Relaxed point defects in FeAlSi2 (Cmcm)

Each is one defect in a periodic cell, named by the atoms that it adds and removes. Nearby atoms may have rearranged, and its site needn't be the most stable one. Unless it was free, the lattice is the bulk crystal's, which may come from another functional.

Sb in place of one Fe atom (Al16Fe15SbSi32), relaxed in r2SCAN:
64
Lattice="6.9747 0 -7.0604 6.9747 0 7.0604 -6.9747 -8.3256 0" pbc="T T T"
Sb 0 -6.517 -5.295
Al 2.08 -4.574 -5.295
Fe 5.205 -2.361 -5.295
Al 6.975 -0.841 -5.295
Si 6.975 -3.013 -3.831
Si 3.488 -2.915 -3.819
Si -1.944 -7.185 -3.659
Si 1.944 -7.185 -3.659
Si 3.509 -5.346 -3.196
Si 5.257 -1.238 -3.215
Si 8.692 -1.238 -3.215
Si 0 -5.175 -2.917
Al -3.487 -7.818 -1.765
Al 0 -7.789 -1.791
Al 3.487 -7.818 -1.765
Fe -1.751 -5.965 -1.756
Fe 1.751 -5.965 -1.756
Fe 5.224 -5.965 -1.774
Al 5.181 -3.589 -1.804
Al 8.768 -3.589 -1.804
Fe 3.487 -1.827 -1.765
Fe 6.975 -1.844 -1.752
Fe 10.462 -1.827 -1.765
Al 1.794 -3.589 -1.727
Si 6.975 -5.175 -0.613
Si 0 -5.395 -0.275
Si -3.466 -5.346 -0.334
Si 3.466 -5.346 -0.334
Si 1.718 -1.238 -0.316
Si 5.238 -1.214 -0.313
Si 8.712 -1.214 -0.313
Si 12.232 -1.238 -0.316
Si -5.031 -7.185 0.129
Si 5.031 -7.185 0.129
Si -1.746 -7.114 0.326
Si 1.746 -7.114 0.326
Si 0 -3.013 0.301
Si 3.487 -2.915 0.288
Si 10.463 -2.915 0.288
Si 6.975 -2.955 0.353
Fe -3.525 -6.518 1.765
Fe 0 -6.514 1.765
Fe 3.525 -6.518 1.765
Al -1.747 -4.731 1.765
Al 1.747 -4.731 1.765
Al 4.895 -4.574 1.765
Fe 1.77 -2.361 1.765
Fe 5.226 -2.322 1.765
Fe 8.724 -2.322 1.765
Al 3.491 -0.554 1.765
Al 10.458 -0.554 1.765
Al 6.975 -0.533 1.765
Si -1.746 -7.114 3.204
Si 1.746 -7.114 3.204
Si 6.975 -2.955 3.177
Si 3.487 -2.915 3.242
Si 0 -5.395 3.805
Si 5.238 -1.214 3.843
Si 8.712 -1.214 3.843
Si 3.466 -5.346 3.864
Al 0 -7.789 5.321
Fe 1.751 -5.965 5.286
Al 5.181 -3.589 5.334
Fe 6.975 -1.844 5.282

Sb in place of one Al atom (Al15Fe16SbSi32), relaxed in r2SCAN:
64
Lattice="6.9747 0 -7.0604 6.9747 0 7.0604 -6.9747 -8.3256 0" pbc="T T T"
Fe 0 -6.502 -5.295
Al 1.744 -4.694 -5.295
Fe 5.23 -2.336 -5.295
Al 6.975 -0.529 -5.295
Si 6.975 -2.948 -3.851
Si -1.745 -7.102 -3.848
Si 1.745 -7.102 -3.848
Si 3.486 -2.943 -3.848
Si 0 -5.393 -3.215
Si 3.475 -5.365 -3.214
Si 5.23 -1.225 -3.221
Si 8.719 -1.225 -3.221
Al -3.487 -7.795 -1.765
Al 0 -7.802 -1.787
Al 3.487 -7.795 -1.765
Fe -1.748 -5.988 -1.77
Fe 1.748 -5.988 -1.77
Fe 5.227 -5.988 -1.76
Al 5.227 -3.636 -1.788
Al 8.722 -3.636 -1.788
Fe 3.487 -1.83 -1.765
Fe 6.975 -1.835 -1.773
Fe 10.462 -1.83 -1.765
Al 1.748 -3.636 -1.742
Si 5.213 -1.229 -0.365
Si 8.736 -1.229 -0.365
Si -3.5 -5.365 -0.317
Si 0 -5.377 -0.326
Si 3.5 -5.365 -0.317
Si 6.975 -5.393 -0.316
Si 1.744 -1.225 -0.309
Si 12.205 -1.225 -0.309
Si -5.229 -7.102 0.318
Si -1.784 -7.07 0.272
Si 1.784 -7.07 0.272
Si 5.229 -7.102 0.318
Si 6.975 -3.016 0.267
Si 0 -2.948 0.321
Si 3.489 -2.943 0.318
Si 10.461 -2.943 0.318
Fe -3.482 -6.495 1.765
Fe 0 -6.494 1.765
Fe 3.482 -6.495 1.765
Al -1.743 -4.688 1.765
Al 1.743 -4.688 1.765
Al 5.231 -4.694 1.765
Fe 1.745 -2.336 1.765
Fe 5.231 -2.327 1.765
Fe 8.718 -2.327 1.765
Al 3.464 -0.525 1.765
Sb 6.975 -0.544 1.765
Al 10.486 -0.525 1.765
Si 3.489 -2.943 3.212
Si -1.784 -7.07 3.259
Si 1.784 -7.07 3.259
Si 6.975 -3.016 3.263
Si 3.5 -5.365 3.847
Si 0 -5.377 3.856
Si 5.213 -1.229 3.895
Si 8.736 -1.229 3.895
Al 0 -7.802 5.317
Fe 1.748 -5.988 5.3
Al 5.227 -3.636 5.318
Fe 6.975 -1.835 5.303

Sb in place of one Si atom (Al16Fe16SbSi31), relaxed in r2SCAN:
64
Lattice="6.9747 0 -7.0604 6.9747 0 7.0604 -6.9747 -8.3256 0" pbc="T T T"
Al 1.846 -4.673 -5.433
Fe 0 -6.543 -5.343
Fe 5.175 -2.35 -5.302
Al 6.975 -0.572 -5.299
Si -1.782 -7.184 -3.851
Si 1.782 -7.184 -3.851
Si 6.975 -2.924 -3.883
Si 3.478 -2.983 -3.796
Sb 0 -5.197 -3.274
Si 3.491 -5.417 -3.196
Si 5.228 -1.239 -3.216
Si 8.721 -1.239 -3.216
Fe 5.288 -5.992 -1.767
Al 5.262 -3.64 -1.773
Al 8.688 -3.64 -1.773
Fe 3.507 -1.83 -1.757
Fe 6.975 -1.839 -1.764
Fe 10.443 -1.83 -1.757
Al -3.498 -7.79 -1.747
Al 0 -7.827 -1.739
Al 3.498 -7.79 -1.747
Fe -1.75 -6.003 -1.725
Fe 1.75 -6.003 -1.725
Al 1.804 -3.608 -1.652
Si -3.501 -5.422 -0.347
Si 3.501 -5.422 -0.347
Si 6.975 -5.363 -0.283
Si 1.748 -1.214 -0.319
Si 5.231 -1.213 -0.317
Si 8.718 -1.213 -0.317
Si 12.201 -1.214 -0.319
Si 0 -5.389 -0.248
Si -5.239 -7.13 0.308
Si -1.75 -7.111 0.335
Si 1.75 -7.111 0.335
Si 5.239 -7.13 0.308
Si 3.498 -2.954 0.279
Si 10.451 -2.954 0.279
Si 0 -2.925 0.346
Si 6.975 -2.918 0.352
Al 5.129 -4.673 1.627
Al 6.975 -0.511 1.697
Fe -3.495 -6.502 1.763
Fe 0 -6.502 1.778
Fe 3.495 -6.502 1.763
Al -1.767 -4.703 1.777
Al 1.767 -4.703 1.777
Fe 1.8 -2.35 1.759
Fe 5.168 -2.315 1.767
Fe 8.781 -2.315 1.767
Al 3.486 -0.508 1.76
Al 10.463 -0.508 1.76
Si 6.975 -2.707 3.143
Si -1.74 -7.112 3.215
Si 1.74 -7.112 3.215
Si 3.497 -2.983 3.265
Si 0 -5.358 3.805
Si 3.483 -5.417 3.865
Si 5.196 -1.205 3.871
Si 8.753 -1.205 3.871
Al 0 -7.824 5.293
Fe 1.687 -5.992 5.294
Fe 6.975 -1.83 5.304
Al 5.171 -3.608 5.408

In in place of one Fe atom (Al16Fe15InSi32), relaxed in r2SCAN:
64
Lattice="6.9747 0 -7.0604 6.9747 0 7.0604 -6.9747 -8.3256 0" pbc="T T T"
In 0 -6.491 -5.295
Al 2.015 -4.563 -5.295
Fe 5.205 -2.365 -5.295
Al 6.975 -0.801 -5.295
Si 6.975 -3.007 -3.838
Si 3.483 -2.923 -3.821
Si -1.91 -7.188 -3.636
Si 1.91 -7.188 -3.636
Si 3.487 -5.348 -3.194
Si 5.257 -1.247 -3.212
Si 8.693 -1.247 -3.212
Si 0 -5.228 -2.964
Al -3.487 -7.821 -1.765
Al 0 -7.784 -1.768
Al 3.487 -7.821 -1.765
Fe 5.221 -5.972 -1.798
Al 5.201 -3.605 -1.796
Al 8.749 -3.605 -1.796
Fe 3.487 -1.838 -1.765
Fe 6.975 -1.83 -1.75
Fe 10.462 -1.838 -1.765
Fe -1.754 -5.972 -1.732
Fe 1.754 -5.972 -1.732
Al 1.774 -3.605 -1.734
Si 6.975 -5.228 -0.566
Si 0 -5.396 -0.282
Si -3.488 -5.348 -0.336
Si 3.488 -5.348 -0.336
Si 1.718 -1.247 -0.318
Si 5.228 -1.209 -0.31
Si 8.721 -1.209 -0.31
Si 12.231 -1.247 -0.318
Si -5.065 -7.188 0.106
Si 5.065 -7.188 0.106
Si -1.769 -7.095 0.35
Si 1.769 -7.095 0.35
Si 0 -3.007 0.308
Si 3.491 -2.923 0.291
Si 6.975 -2.942 0.339
Si 10.458 -2.923 0.291
Fe -3.599 -6.515 1.765
Fe 0 -6.504 1.765
Fe 3.599 -6.515 1.765
Al -1.768 -4.735 1.765
Al 1.768 -4.735 1.765
Al 4.96 -4.563 1.765
Fe 1.77 -2.365 1.765
Fe 5.228 -2.307 1.765
Fe 8.721 -2.307 1.765
Al 3.468 -0.547 1.765
Al 6.975 -0.516 1.765
Al 10.482 -0.547 1.765
Si -1.769 -7.095 3.181
Si 1.769 -7.095 3.181
Si 3.491 -2.923 3.239
Si 6.975 -2.942 3.191
Si 0 -5.396 3.812
Si 5.228 -1.209 3.84
Si 8.721 -1.209 3.84
Si 3.488 -5.348 3.866
Al 0 -7.784 5.298
Fe 1.754 -5.972 5.262
Al 5.201 -3.605 5.326
Fe 6.975 -1.83 5.28

In in place of one Al atom (Al15Fe16InSi32), relaxed in r2SCAN:
64
Lattice="6.9747 0 -7.0604 6.9747 0 7.0604 -6.9747 -8.3256 0" pbc="T T T"
Fe 0 -6.508 -5.295
Al 1.739 -4.713 -5.295
Fe 5.23 -2.322 -5.295
Al 6.975 -0.525 -5.295
Si -1.747 -7.109 -3.847
Si 1.747 -7.109 -3.847
Si 3.495 -2.952 -3.847
Si 6.975 -2.927 -3.842
Si 0 -5.406 -3.208
Si 3.48 -5.371 -3.216
Si 5.229 -1.221 -3.214
Si 8.721 -1.221 -3.214
Al -3.487 -7.809 -1.765
Al 0 -7.802 -1.76
Al 3.487 -7.809 -1.765
Fe -1.753 -5.994 -1.77
Fe 1.753 -5.994 -1.77
Fe 5.222 -5.994 -1.76
Al 1.744 -3.641 -1.757
Al 5.231 -3.641 -1.773
Al 8.718 -3.641 -1.773
Fe 3.487 -1.839 -1.765
Fe 6.975 -1.83 -1.761
Fe 10.462 -1.839 -1.765
Si -3.495 -5.371 -0.314
Si 0 -5.359 -0.331
Si 3.495 -5.371 -0.314
Si 6.975 -5.406 -0.322
Si 1.746 -1.221 -0.316
Si 5.211 -1.25 -0.339
Si 8.738 -1.25 -0.339
Si 12.204 -1.221 -0.316
Si -5.228 -7.109 0.316
Si -1.76 -7.055 0.3
Si 1.76 -7.055 0.3
Si 5.228 -7.109 0.316
Si 3.48 -2.952 0.317
Si 6.975 -3 0.29
Si 10.47 -2.952 0.317
Si 0 -2.927 0.312
Fe -3.487 -6.494 1.765
Fe 3.487 -6.494 1.765
Fe 0 -6.385 1.765
Al -1.751 -4.664 1.765
Al 1.751 -4.664 1.765
Al 5.236 -4.713 1.765
Fe 5.221 -2.376 1.765
Fe 8.728 -2.376 1.765
Fe 1.744 -2.322 1.765
Al 3.504 -0.526 1.765
In 6.975 -0.494 1.765
Al 10.445 -0.526 1.765
Si -1.76 -7.055 3.231
Si 1.76 -7.055 3.231
Si 3.48 -2.952 3.213
Si 6.975 -3 3.24
Si 3.495 -5.371 3.844
Si 0 -5.359 3.862
Si 5.211 -1.25 3.869
Si 8.738 -1.25 3.869
Al 0 -7.802 5.29
Fe 1.753 -5.994 5.3
Al 5.231 -3.641 5.303
Fe 6.975 -1.83 5.291

In in place of one Si atom (Al16Fe16InSi31), relaxed in r2SCAN:
64
Lattice="6.9747 0 -7.0604 6.9747 0 7.0604 -6.9747 -8.3256 0" pbc="T T T"
Fe 0 -6.534 -5.394
Al 1.724 -4.652 -5.378
Fe 5.337 -2.363 -5.301
Al 6.975 -0.517 -5.297
Si 3.5 -2.92 -3.889
Si -1.758 -7.167 -3.809
Si 1.758 -7.167 -3.809
Si 6.975 -3.016 -3.765
Si 3.466 -5.342 -3.285
In 0 -5.215 -3.18
Si 5.251 -1.244 -3.208
Si 8.699 -1.244 -3.208
Al 0 -7.772 -1.763
Fe 5.133 -5.989 -1.771
Al 5.207 -3.638 -1.756
Al 8.742 -3.638 -1.756
Fe 3.494 -1.852 -1.767
Fe 10.456 -1.852 -1.767
Al -3.504 -7.861 -1.739
Al 3.504 -7.861 -1.739
Fe -1.919 -6.024 -1.682
Fe 1.919 -6.024 -1.682
Al 1.849 -3.64 -1.697
Fe 6.975 -1.826 -1.745
Si 6.975 -5.426 -0.388
Si 0 -5.471 -0.338
Si 1.725 -1.23 -0.335
Si 5.217 -1.213 -0.316
Si 8.733 -1.213 -0.316
Si 12.224 -1.23 -0.335
Si -3.508 -5.338 -0.217
Si 3.508 -5.338 -0.217
Si 0 -3.019 0.219
Si -5.24 -7.138 0.29
Si 5.24 -7.138 0.29
Si 6.975 -2.943 0.301
Si -1.789 -7.108 0.369
Si 1.789 -7.108 0.369
Si 3.468 -2.902 0.361
Si 10.482 -2.902 0.361
Al 5.251 -4.652 1.682
Fe 5.232 -2.29 1.749
Fe 8.718 -2.29 1.749
Al 6.975 -0.482 1.679
Fe -3.557 -6.505 1.778
Fe 0 -6.503 1.781
Fe 3.557 -6.505 1.778
Al -1.717 -4.721 1.781
Al 1.717 -4.721 1.781
Fe 1.637 -2.363 1.759
Al 3.432 -0.544 1.763
Al 10.518 -0.544 1.763
Si -1.772 -7.102 3.191
Si 1.772 -7.102 3.191
Si 3.475 -2.92 3.171
Si 6.975 -2.716 3.154
Si 3.509 -5.342 3.776
Si 5.189 -1.193 3.84
Si 8.76 -1.193 3.84
Si 0 -5.435 3.895
Al 0 -7.773 5.274
Fe 1.842 -5.989 5.289
Fe 6.975 -1.817 5.264
Al 5.126 -3.64 5.363

Sc in place of one Fe atom (Al16Fe15ScSi32), relaxed in r2SCAN:
64
Lattice="6.9747 0 -7.0604 6.9747 0 7.0604 -6.9747 -8.3256 0" pbc="T T T"
Al 2.169 -4.468 -5.295
Fe 5.378 -2.343 -5.295
Al 6.975 -0.441 -5.295
Si 3.544 -2.862 -3.861
Si -1.736 -7.176 -3.68
Si 1.736 -7.176 -3.68
Si 6.975 -3.036 -3.74
Si 3.456 -5.346 -3.258
Si 5.284 -1.239 -3.163
Si 8.666 -1.239 -3.163
Si 0 -5.404 -2.848
Fe 5.12 -5.99 -1.862
Al -3.487 -7.875 -1.765
Al 3.487 -7.875 -1.765
Al 1.811 -3.632 -1.763
Al 5.164 -3.632 -1.767
Al 8.786 -3.632 -1.767
Fe 3.487 -1.867 -1.765
Fe 10.462 -1.867 -1.765
Al 0 -7.825 -1.657
Fe -1.854 -5.99 -1.668
Fe 1.854 -5.99 -1.668
Fe 6.975 -1.888 -1.688
Si 6.975 -5.404 -0.682
Si 1.691 -1.239 -0.368
Si 12.258 -1.239 -0.368
Si 0 -5.436 -0.283
Si -3.519 -5.346 -0.272
Si 3.519 -5.346 -0.272
Si 5.212 -1.229 -0.295
Si 8.737 -1.229 -0.295
Si -5.239 -7.176 0.15
Si 5.239 -7.176 0.15
Si 0 -3.036 0.21
Si 3.431 -2.862 0.331
Si 10.518 -2.862 0.331
Si -1.816 -7.112 0.393
Si 1.816 -7.112 0.393
Si 6.975 -3.061 0.37
Fe -3.684 -6.516 1.765
Fe 0 -6.517 1.765
Fe 3.684 -6.516 1.765
Sc 6.975 -6.07 1.765
Al -1.721 -4.723 1.765
Al 1.721 -4.723 1.765
Al 4.806 -4.468 1.765
Fe 1.597 -2.343 1.765
Fe 5.239 -2.272 1.765
Fe 8.71 -2.272 1.765
Al 3.385 -0.555 1.765
Al 10.565 -0.555 1.765
Al 6.975 -0.512 1.765
Si -1.816 -7.112 3.137
Si 1.816 -7.112 3.137
Si 6.975 -3.061 3.16
Si 3.431 -2.862 3.199
Si 0 -5.436 3.814
Si 3.519 -5.346 3.803
Si 5.212 -1.229 3.825
Si 8.737 -1.229 3.825
Al 0 -7.825 5.187
Fe 1.854 -5.99 5.198
Fe 6.975 -1.888 5.218
Al 5.164 -3.632 5.297

Sc in place of one Al atom (Al15Fe16ScSi32), relaxed in r2SCAN:
64
Lattice="6.9747 0 -7.0604 6.9747 0 7.0604 -6.9747 -8.3256 0" pbc="T T T"
Fe 0 -6.518 -5.295
Al 1.787 -4.732 -5.295
Fe 5.135 -2.325 -5.295
Al 6.975 -0.549 -5.295
Si 6.975 -2.87 -3.887
Si -1.738 -7.121 -3.849
Si 1.738 -7.121 -3.849
Si 3.514 -3.011 -3.76
Si 0 -5.363 -3.288
Si 3.487 -5.431 -3.162
Si 5.23 -1.209 -3.199
Si 8.719 -1.209 -3.199
Al -3.487 -7.776 -1.765
Al 3.487 -7.776 -1.765
Fe -1.661 -5.99 -1.773
Fe 1.661 -5.99 -1.773
Fe 5.314 -5.99 -1.757
Al 1.705 -3.631 -1.786
Fe 3.487 -1.819 -1.765
Fe 10.462 -1.819 -1.765
Al 0 -7.833 -1.711
Al 5.27 -3.631 -1.744
Al 8.68 -3.631 -1.744
Fe 6.975 -1.832 -1.736
Si -3.487 -5.431 -0.368
Si 3.487 -5.431 -0.368
Si 0 -5.289 -0.275
Si 1.745 -1.209 -0.331
Si 5.21 -1.244 -0.312
Si 8.739 -1.244 -0.312
Si 12.205 -1.209 -0.331
Si 6.975 -5.363 -0.242
Si 3.461 -3.011 0.23
Si 10.488 -3.011 0.23
Si -5.237 -7.121 0.319
Si -1.723 -7.069 0.323
Si 1.723 -7.069 0.323
Si 5.237 -7.121 0.319
Si 0 -2.87 0.357
Si 6.975 -2.941 0.384
Fe -3.488 -6.487 1.765
Fe 3.488 -6.487 1.765
Fe 0 -6.343 1.765
Al -1.796 -4.667 1.765
Al 1.796 -4.667 1.765
Al 5.188 -4.732 1.765
Fe 5.076 -2.41 1.765
Fe 8.874 -2.41 1.765
Fe 1.839 -2.325 1.765
Al 3.517 -0.486 1.765
Sc 6.975 -0.525 1.765
Al 10.433 -0.486 1.765
Si 6.975 -2.941 3.146
Si -1.723 -7.069 3.208
Si 1.723 -7.069 3.208
Si 3.461 -3.011 3.301
Si 0 -5.289 3.805
Si 5.21 -1.244 3.842
Si 8.739 -1.244 3.842
Si 3.487 -5.431 3.898
Al 0 -7.833 5.242
Fe 1.661 -5.99 5.304
Al 5.27 -3.631 5.275
Fe 6.975 -1.832 5.266

Sc in place of one Si atom (Al16Fe16ScSi31), relaxed in r2SCAN:
64
Lattice="6.9747 0 -7.0604 6.9747 0 7.0604 -6.9747 -8.3256 0" pbc="T T T"
Fe 0 -6.499 -5.342
Al 1.69 -4.691 -5.348
Fe 5.348 -2.351 -5.31
Al 6.975 -0.491 -5.31
Si 3.523 -2.909 -3.897
Si -1.744 -7.1 -3.849
Si 1.744 -7.1 -3.849
Si 6.975 -3.011 -3.773
Si 3.468 -5.335 -3.298
Si 5.253 -1.211 -3.225
Si 8.696 -1.211 -3.225
Sc 0 -5.204 -3.024
Al -3.505 -7.859 -1.755
Al 3.505 -7.859 -1.755
Al 0 -7.757 -1.807
Fe 5.129 -5.996 -1.76
Al 5.215 -3.642 -1.769
Al 8.734 -3.642 -1.769
Fe 3.518 -1.841 -1.768
Fe 6.975 -1.818 -1.764
Fe 10.432 -1.841 -1.768
Fe -1.953 -6.013 -1.7
Fe 1.953 -6.013 -1.7
Al 1.936 -3.627 -1.686
Si 6.975 -5.438 -0.374
Si 0 -5.458 -0.333
Si 1.728 -1.245 -0.346
Si 5.23 -1.212 -0.318
Si 8.72 -1.212 -0.318
Si 12.221 -1.245 -0.346
Si -3.518 -5.335 -0.194
Si 3.518 -5.335 -0.194
Si 0 -3.042 0.227
Si -5.23 -7.129 0.325
Si -1.776 -7.123 0.343
Si 1.776 -7.123 0.343
Si 5.23 -7.129 0.325
Si 6.975 -2.955 0.277
Si 3.474 -2.904 0.368
Si 10.475 -2.904 0.368
Al 5.284 -4.691 1.712
Fe 5.227 -2.31 1.748
Fe 8.722 -2.31 1.748
Al 6.975 -0.497 1.672
Fe -3.488 -6.511 1.775
Fe 0 -6.517 1.77
Fe 3.488 -6.511 1.775
Al -1.709 -4.71 1.779
Al 1.709 -4.71 1.779
Fe 1.627 -2.351 1.751
Al 3.442 -0.541 1.76
Al 10.507 -0.541 1.76
Si 6.975 -2.713 3.12
Si -1.751 -7.128 3.207
Si 1.751 -7.128 3.207
Si 3.452 -2.909 3.164
Si 3.506 -5.335 3.762
Si 5.183 -1.209 3.845
Si 8.766 -1.209 3.845
Si 0 -5.448 3.902
Fe 6.975 -1.902 5.245
Al 0 -7.809 5.296
Fe 1.846 -5.996 5.301
Al 5.039 -3.627 5.374

Sn in place of one Fe atom (Al16Fe15Si32Sn), relaxed in r2SCAN:
64
Lattice="6.9747 0 -7.0604 6.9747 0 7.0604 -6.9747 -8.3256 0" pbc="T T T"
Sn 0 -6.495 -5.295
Al 2.051 -4.556 -5.295
Fe 5.205 -2.366 -5.295
Al 6.975 -0.823 -5.295
Si 6.975 -3.013 -3.834
Si 3.486 -2.918 -3.819
Si -1.925 -7.195 -3.633
Si 1.925 -7.195 -3.633
Si 3.492 -5.346 -3.195
Si 5.259 -1.247 -3.211
Si 8.691 -1.247 -3.211
Si 0 -5.204 -2.943
Al -3.487 -7.822 -1.765
Al 0 -7.786 -1.771
Al 3.487 -7.822 -1.765
Fe 5.222 -5.969 -1.791
Al 5.193 -3.597 -1.798
Al 8.757 -3.597 -1.798
Fe 3.487 -1.835 -1.765
Fe 10.462 -1.835 -1.765
Fe -1.752 -5.969 -1.74
Fe 1.752 -5.969 -1.74
Al 1.782 -3.597 -1.732
Fe 6.975 -1.835 -1.748
Si 6.975 -5.204 -0.588
Si 0 -5.394 -0.277
Si -3.483 -5.346 -0.336
Si 3.483 -5.346 -0.336
Si 1.716 -1.247 -0.319
Si 5.23 -1.21 -0.31
Si 8.719 -1.21 -0.31
Si 12.233 -1.247 -0.319
Si -5.05 -7.195 0.103
Si 5.05 -7.195 0.103
Si -1.764 -7.099 0.346
Si 1.764 -7.099 0.346
Si 0 -3.013 0.304
Si 3.489 -2.918 0.289
Si 6.975 -2.947 0.344
Si 10.461 -2.918 0.289
Fe -3.588 -6.518 1.765
Fe 0 -6.508 1.765
Fe 3.588 -6.518 1.765
Al -1.764 -4.738 1.765
Al 1.764 -4.738 1.765
Al 4.923 -4.556 1.765
Fe 1.769 -2.366 1.765
Fe 5.228 -2.309 1.765
Fe 8.722 -2.309 1.765
Al 3.474 -0.553 1.765
Al 10.476 -0.553 1.765
Al 6.975 -0.521 1.765
Si -1.764 -7.099 3.185
Si 1.764 -7.099 3.185
Si 3.489 -2.918 3.242
Si 6.975 -2.947 3.186
Si 0 -5.394 3.807
Si 5.23 -1.21 3.84
Si 8.719 -1.21 3.84
Si 3.483 -5.346 3.866
Al 0 -7.786 5.301
Fe 1.752 -5.969 5.27
Al 5.193 -3.597 5.328
Fe 6.975 -1.835 5.278

Sn in place of one Al atom (Al15Fe16Si32Sn), relaxed in r2SCAN:
64
Lattice="6.9747 0 -7.0604 6.9747 0 7.0604 -6.9747 -8.3256 0" pbc="T T T"
Fe 0 -6.505 -5.295
Al 1.742 -4.704 -5.295
Fe 5.229 -2.328 -5.295
Al 6.975 -0.527 -5.295
Si -1.746 -7.105 -3.846
Si 1.746 -7.105 -3.846
Si 3.491 -2.95 -3.847
Si 6.975 -2.936 -3.847
Si 0 -5.398 -3.212
Si 3.477 -5.368 -3.213
Si 5.23 -1.223 -3.216
Si 8.72 -1.223 -3.216
Al -3.487 -7.804 -1.765
Al 0 -7.801 -1.773
Al 3.487 -7.804 -1.765
Fe -1.749 -5.991 -1.77
Fe 1.749 -5.991 -1.77
Fe 5.226 -5.991 -1.76
Al 5.231 -3.639 -1.781
Al 8.719 -3.639 -1.781
Fe 3.487 -1.836 -1.765
Fe 6.975 -1.831 -1.763
Fe 10.462 -1.836 -1.765
Al 1.744 -3.639 -1.749
Si 5.209 -1.241 -0.35
Si 8.74 -1.241 -0.35
Si -3.498 -5.368 -0.317
Si 0 -5.365 -0.328
Si 3.498 -5.368 -0.317
Si 6.975 -5.398 -0.318
Si 1.745 -1.223 -0.314
Si 12.204 -1.223 -0.314
Si -5.229 -7.105 0.316
Si -1.773 -7.061 0.286
Si 1.773 -7.061 0.286
Si 5.229 -7.105 0.316
Si 6.975 -3.008 0.281
Si 0 -2.936 0.317
Si 3.484 -2.95 0.317
Si 10.466 -2.95 0.317
Fe -3.485 -6.494 1.765
Fe 3.485 -6.494 1.765
Fe 0 -6.44 1.765
Al -1.748 -4.676 1.765
Al 1.748 -4.676 1.765
Al 5.233 -4.704 1.765
Fe 5.225 -2.353 1.765
Fe 8.724 -2.353 1.765
Fe 1.746 -2.328 1.765
Al 3.483 -0.525 1.765
Sn 6.975 -0.516 1.765
Al 10.467 -0.525 1.765
Si -1.773 -7.061 3.245
Si 1.773 -7.061 3.245
Si 6.975 -3.008 3.25
Si 3.484 -2.95 3.213
Si 3.498 -5.368 3.848
Si 0 -5.365 3.858
Si 5.209 -1.241 3.881
Si 8.74 -1.241 3.881
Al 0 -7.801 5.303
Fe 1.749 -5.991 5.3
Al 5.231 -3.639 5.311
Fe 6.975 -1.831 5.293

Sn in place of one Si atom (Al16Fe16Si31Sn), relaxed in r2SCAN:
64
Lattice="6.9747 0 -7.0604 6.9747 0 7.0604 -6.9747 -8.3256 0" pbc="T T T"
Fe 0 -6.529 -5.379
Al 1.758 -4.659 -5.412
Fe 5.322 -2.358 -5.3
Al 6.975 -0.516 -5.298
Si 3.497 -2.921 -3.88
Si -1.773 -7.178 -3.835
Si 1.773 -7.178 -3.835
Si 6.975 -3.006 -3.776
Si 3.475 -5.349 -3.281
Sn 0 -5.24 -3.203
Si 5.248 -1.242 -3.208
Si 8.701 -1.242 -3.208
Fe 5.146 -5.989 -1.768
Al 5.209 -3.638 -1.756
Al 8.74 -3.638 -1.756
Fe 3.499 -1.845 -1.764
Fe 10.45 -1.845 -1.764
Al -3.496 -7.849 -1.742
Al 0 -7.79 -1.742
Al 3.496 -7.849 -1.742
Fe -1.879 -6.012 -1.706
Fe 1.879 -6.012 -1.706
Al 1.845 -3.622 -1.689
Fe 6.975 -1.833 -1.749
Si 6.975 -5.428 -0.38
Si 0 -5.46 -0.314
Si 1.73 -1.219 -0.329
Si 5.224 -1.213 -0.314
Si 8.726 -1.213 -0.314
Si 12.22 -1.219 -0.329
Si -3.493 -5.349 -0.239
Si 3.493 -5.349 -0.239
Si 0 -3.004 0.233
Si -5.23 -7.132 0.297
Si 5.23 -7.132 0.297
Si 6.975 -2.946 0.302
Si -1.774 -7.114 0.357
Si 1.774 -7.114 0.357
Si 3.47 -2.901 0.357
Si 10.479 -2.901 0.357
Al 5.217 -4.659 1.649
Al 6.975 -0.489 1.697
Fe -3.527 -6.505 1.772
Fe 0 -6.503 1.784
Fe 3.527 -6.505 1.772
Al -1.714 -4.715 1.786
Al 1.714 -4.715 1.786
Fe 1.652 -2.358 1.76
Fe 5.236 -2.3 1.754
Fe 8.714 -2.3 1.754
Al 3.451 -0.547 1.762
Al 10.498 -0.547 1.762
Si -1.763 -7.107 3.203
Si 1.763 -7.107 3.203
Si 3.478 -2.921 3.18
Si 6.975 -2.735 3.176
Si 3.5 -5.349 3.779
Si 0 -5.432 3.894
Si 5.196 -1.197 3.85
Si 8.754 -1.197 3.85
Al 0 -7.773 5.283
Fe 1.828 -5.989 5.292
Fe 6.975 -1.811 5.281
Al 5.13 -3.622 5.371
